Relaxed structures from a DFT study of the aqueous cleavage of the Al-O bond of AlF2(H2O)-OAl(OH)2(H2O) (a cluster model of Al2O3) by HCl; 3 further explicit waters, its parts already together

They can include metastable forms and fragments. Learned potentials proposed many of the starting structures.

The reactants' complex (2 Al, 1 Cl, 2 F, 13 H and 8 O atoms, singlet), relaxed in B3LYP-D4 in a continuum of water:
26
pbc="F F F"
O 0.88 2.689 0.556
Al 0.628 1.568 -0.76
O 1.508 1.726 -2.236
O -1.123 1.617 -1.28
O 0.829 -0.028 0.048
Al 0.441 -0.601 1.732
O 1.05 1.064 2.52
F -1.186 -0.201 2.166
F 1.618 -1.433 2.661
Cl -2.048 -2.727 -1.262
O 0.904 -1.852 -1.838
O -2.704 0.093 -0.077
O -0.179 -2.341 1.128
H 0.477 3.568 0.557
H 2.463 1.872 -2.203
H -1.821 0.985 -0.806
H -1.361 1.717 -2.216
H 1.955 1.047 2.871
H 0.994 1.85 1.879
H 0.894 -0.762 -0.644
H -0.032 -2.163 -1.835
H 1.019 -1.403 -2.691
H -2.279 0.009 0.806
H -2.587 -0.8 -0.485
H -0.825 -2.457 0.376
H 0.488 -3.04 1.034

The products' complex (2 Al, 1 Cl, 2 F, 13 H and 8 O atoms, singlet), relaxed in B3LYP-D4 in a continuum of water:
26
pbc="F F F"
O 1.674 -0.751 -3.046
Al 0.44 -0.405 -1.877
O -1.231 -0.84 -2.247
O 0.886 -1.552 -0.492
O 0.46 1.236 -1.258
Al -1.973 0.194 1.22
O -2.923 -0.533 -0.318
F -1.763 1.68 0.35
F -1.08 -1.307 1.22
Cl -3.665 0.184 2.596
O 1.561 1.448 1.168
O 2.964 -0.881 0.904
O -0.667 0.913 2.487
H 1.765 -0.172 -3.814
H -1.387 -1.668 -2.725
H 0.171 -1.6 0.195
H 1.748 -1.355 0.012
H -3.658 0.006 -0.653
H -2.296 -0.684 -1.116
H -0.39 1.551 -0.899
H 1.232 1.427 0.221
H 1.959 2.322 1.301
H 2.632 0.032 1.09
H 3.774 -0.763 0.385
H -0.439 0.352 3.246
H 0.208 1.165 2.051

An intermediate (2 Al, 1 Cl, 2 F, 13 H and 8 O atoms, singlet), relaxed in B3LYP-D4 in a continuum of water:
26
pbc="F F F"
O -1.099 -0.356 2.578
Al 0.004 0.491 1.544
O 1.449 1.21 2.193
O -0.817 1.884 0.659
O 0.327 -0.557 0.138
Al 0.087 -0.553 -1.775
O 1.882 0.199 -2.006
F -0.542 1.142 -1.667
F -0.145 -0.668 -3.506
Cl 1.062 -2.736 -1.672
O -1.709 -1.256 -1.492
O -2.67 -1.789 0.9
O 2.954 1.607 -0.059
H -1.367 -0.002 3.437
H 1.947 0.74 2.876
H -0.806 1.715 -0.349
H -1.704 2.18 0.924
H 2.277 0.736 -1.247
H 2.557 -0.447 -2.268
H 0.758 -1.403 0.348
H -2.003 -1.97 -2.079
H -2.057 -1.463 -0.568
H -3.592 -1.498 0.964
H -2.181 -1.268 1.59
H 2.459 1.506 0.796
H 2.929 2.555 -0.258

A reactant or product on its own (1 Al, 1 Cl, 2 F, 2 H and 1 O atoms, singlet), relaxed in B3LYP-D4 in a continuum of water:
7
pbc="F F F"
O -1.017 0.41 -0.295
Al 0.604 -0.191 0.371
F 0.154 -1.297 1.557
F 1.321 1.205 0.977
Cl 1.752 -1.093 -1.19
H -1.74 -0.206 -0.518
H -1.075 1.171 -0.903
